Relaxed structures: Sr3Lu2O5Te

In Sr3Lu2O5Te, a fraction x of the Sr atoms was replaced by Ba. Every composition used one cell of 22 atoms with 6 of these sites, and the atoms and the lattice relaxed.

Sr3Lu2O5Te (P4/mmm), relaxed in HSE06 (VASP):
{"group": "P4/mmm", "cell": {"a": 4.304, "c": 11.332}, "sites": [["Lu", "2h", 0.5, 0.5, 0.1842], ["O", "1c", 0.5, 0.5, 0], ["O", "4i", 0, 0.5, 0.2067], ["Sr", "1a", 0, 0, 0], ["Sr", "2g", 0, 0, 0.3328], ["Te", "1d", 0.5, 0.5, 0.5]]}

Sr3Lu2O5Te (P4/mmm), relaxed in BEEF-vdW (VASP):
{"group": "P4/mmm", "cell": {"a": 4.341, "c": 11.475}, "sites": [["Lu", "2h", 0.5, 0.5, 0.1832], ["O", "1c", 0.5, 0.5, 0], ["O", "4i", 0, 0.5, 0.2062], ["Sr", "1a", 0, 0, 0], ["Sr", "2g", 0, 0, 0.3331], ["Te", "1d", 0.5, 0.5, 0.5]]}

BaSr2Lu2O5Te (I4mm), relaxed in PBEsol (VASP):
{"group": "I4mm", "cell": {"a": 6.066, "c": 22.683}, "sites": [["Ba", "2a", 0, 0, 0.003], ["Ba", "2a", 0, 0, 0.6708], ["Lu", "4b", 0, 0.5, 0.09], ["Lu", "4b", 0, 0.5, 0.4067], ["O", "4b", 0, 0.5, 0.4987], ["O", "8c", 0.2441, 0.2441, 0.1042], ["O", "8c", 0.2458, 0.2458, 0.3976], ["Sr", "2a", 0, 0, 0.1663], ["Sr", "2a", 0, 0, 0.3308], ["Sr", "2a", 0, 0, 0.4854], ["Sr", "2a", 0, 0, 0.8354], ["Te", "4b", 0, 0.5, 0.2552]]}

BaSr2Lu2O5Te (I4mm), relaxed in r2SCAN (VASP):
{"group": "I4mm", "cell": {"a": 6.11, "c": 22.942}, "sites": [["Ba", "2a", 0, 0, 0.0025], ["Ba", "2a", 0, 0, 0.6705], ["Lu", "4b", 0, 0.5, 0.0893], ["Lu", "4b", 0, 0.5, 0.4073], ["O", "4b", 0, 0.5, 0.4986], ["O", "8c", 0.2442, 0.2442, 0.1032], ["O", "8c", 0.2462, 0.2462, 0.3984], ["Sr", "2a", 0, 0, 0.1654], ["Sr", "2a", 0, 0, 0.3317], ["Sr", "2a", 0, 0, 0.4866], ["Sr", "2a", 0, 0, 0.8359], ["Te", "4b", 0, 0.5, 0.2555]]}

BaSr2Lu2O5Te (I4mm), relaxed in BEEF-vdW (VASP):
{"group": "I4mm", "cell": {"a": 6.166, "c": 23.303}, "sites": [["Ba", "2a", 0, 0, 0.0024], ["Ba", "2a", 0, 0, 0.6705], ["Lu", "4b", 0, 0.5, 0.0888], ["Lu", "4b", 0, 0.5, 0.4078], ["O", "4b", 0, 0.5, 0.4987], ["O", "8c", 0.2445, 0.2445, 0.103], ["O", "8c", 0.2464, 0.2464, 0.3985], ["Sr", "2a", 0, 0, 0.1651], ["Sr", "2a", 0, 0, 0.3317], ["Sr", "2a", 0, 0, 0.4871], ["Sr", "2a", 0, 0, 0.8359], ["Te", "4b", 0, 0.5, 0.2554]]}

Ba2SrLu2O5Te (I4/mmm), relaxed in PBEsol (VASP):
{"group": "I4/mmm", "cell": {"a": 6.105, "c": 22.827}, "sites": [["Ba", "2a", 0, 0, 0], ["Ba", "2b", 0, 0, 0.5], ["Ba", "4e", 0, 0, 0.1718], ["Lu", "8g", 0, 0.5, 0.0911], ["O", "4c", 0, 0.5, 0], ["O", "16m", 0.2468, 0.2468, 0.3979], ["Sr", "4e", 0, 0, 0.3364], ["Te", "4d", 0, 0.5, 0.25]]}

Ba2SrLu2O5Te (I4/mmm), relaxed in r2SCAN (VASP):
{"group": "I4/mmm", "cell": {"a": 6.151, "c": 23.059}, "sites": [["Ba", "2a", 0, 0, 0], ["Ba", "2b", 0, 0, 0.5], ["Ba", "4e", 0, 0, 0.1715], ["Lu", "8g", 0, 0.5, 0.0907], ["O", "4c", 0, 0.5, 0], ["O", "16m", 0.2466, 0.2466, 0.3985], ["Sr", "4e", 0, 0, 0.3371], ["Te", "4d", 0, 0.5, 0.25]]}

Ba2SrLu2O5Te (I4/mmm), relaxed in BEEF-vdW (VASP):
{"group": "I4/mmm", "cell": {"a": 6.204, "c": 23.499}, "sites": [["Ba", "2a", 0, 0, 0], ["Ba", "2b", 0, 0, 0.5], ["Ba", "4e", 0, 0, 0.1716], ["Lu", "8g", 0, 0.5, 0.0898], ["O", "4c", 0, 0.5, 0], ["O", "16m", 0.2467, 0.2467, 0.3989], ["Sr", "4e", 0, 0, 0.3375], ["Te", "4d", 0, 0.5, 0.25]]}

Ba5SrLu4O10Te2 (I4mm), relaxed in PBEsol (VASP):
{"group": "I4mm", "cell": {"a": 6.121, "c": 22.974}, "sites": [["Ba", "2a", 0, 0, 0.1689], ["Ba", "2a", 0, 0, 0.3303], ["Ba", "2a", 0, 0, 0.5017], ["Ba", "2a", 0, 0, 0.6708], ["Ba", "2a", 0, 0, 0.9982], ["Lu", "4b", 0, 0.5, 0.0891], ["Lu", "4b", 0, 0.5, 0.4087], ["O", "4b", 0, 0.5, 0.4992], ["O", "8c", 0.246, 0.246, 0.8982], ["O", "8c", 0.2492, 0.2492, 0.6003], ["Sr", "2a", 0, 0, 0.8366], ["Te", "4b", 0, 0.5, 0.2526]]}

Ba5SrLu4O10Te2 (I4mm), relaxed in r2SCAN (VASP):
{"group": "I4mm", "cell": {"a": 6.169, "c": 23.282}, "sites": [["Ba", "2a", 0, 0, 0.1684], ["Ba", "2a", 0, 0, 0.3309], ["Ba", "2a", 0, 0, 0.5012], ["Ba", "2a", 0, 0, 0.6703], ["Ba", "2a", 0, 0, 0.9983], ["Lu", "4b", 0, 0.5, 0.0883], ["Lu", "4b", 0, 0.5, 0.4091], ["O", "4b", 0, 0.5, 0.4991], ["O", "8c", 0.246, 0.246, 0.899], ["O", "8c", 0.2493, 0.2493, 0.5996], ["Sr", "2a", 0, 0, 0.8376], ["Te", "4b", 0, 0.5, 0.253]]}

Ba5SrLu4O10Te2 (I4mm), relaxed in BEEF-vdW (VASP):
{"group": "I4mm", "cell": {"a": 6.219, "c": 23.689}, "sites": [["Ba", "2a", 0, 0, 0.1682], ["Ba", "2a", 0, 0, 0.3309], ["Ba", "2a", 0, 0, 0.5024], ["Ba", "2a", 0, 0, 0.6704], ["Ba", "2a", 0, 0, 0.9988], ["Lu", "4b", 0, 0.5, 0.0879], ["Lu", "4b", 0, 0.5, 0.4103], ["O", "4b", 0, 0.5, 0.4993], ["O", "8c", 0.246, 0.246, 0.899], ["O", "8c", 0.2492, 0.2492, 0.5991], ["Sr", "2a", 0, 0, 0.8378], ["Te", "4b", 0, 0.5, 0.2521]]}

Ba3Lu2O5Te (P4/mmm), relaxed in HSE06 (VASP):
{"group": "P4/mmm", "cell": {"a": 4.373, "c": 11.782}, "sites": [["Ba", "1a", 0, 0, 0], ["Ba", "2g", 0, 0, 0.3355], ["Lu", "2h", 0.5, 0.5, 0.1768], ["O", "1c", 0.5, 0.5, 0], ["O", "4i", 0, 0.5, 0.1987], ["Te", "1d", 0.5, 0.5, 0.5]]}

Ba3Lu2O5Te (P4/mmm), relaxed in PBEsol (VASP):
{"group": "P4/mmm", "cell": {"a": 4.34, "c": 11.567}, "sites": [["Ba", "1a", 0, 0, 0], ["Ba", "2g", 0, 0, 0.3373], ["Lu", "2h", 0.5, 0.5, 0.1787], ["O", "1c", 0.5, 0.5, 0], ["O", "4i", 0, 0.5, 0.1999], ["Te", "1d", 0.5, 0.5, 0.5]]}

Ba3Lu2O5Te (P4/mmm), relaxed in r2SCAN (VASP):
{"group": "P4/mmm", "cell": {"a": 4.375, "c": 11.761}, "sites": [["Ba", "1a", 0, 0, 0], ["Ba", "2g", 0, 0, 0.3356], ["Lu", "2h", 0.5, 0.5, 0.1766], ["O", "1c", 0.5, 0.5, 0], ["O", "4i", 0, 0.5, 0.1978], ["Te", "1d", 0.5, 0.5, 0.5]]}

Ba3Lu2O5Te (P4/mmm), relaxed in BEEF-vdW (VASP):
{"group": "P4/mmm", "cell": {"a": 4.409, "c": 11.93}, "sites": [["Ba", "1a", 0, 0, 0], ["Ba", "2g", 0, 0, 0.3358], ["Lu", "2h", 0.5, 0.5, 0.1758], ["O", "1c", 0.5, 0.5, 0], ["O", "4i", 0, 0.5, 0.1979], ["Te", "1d", 0.5, 0.5, 0.5]]}
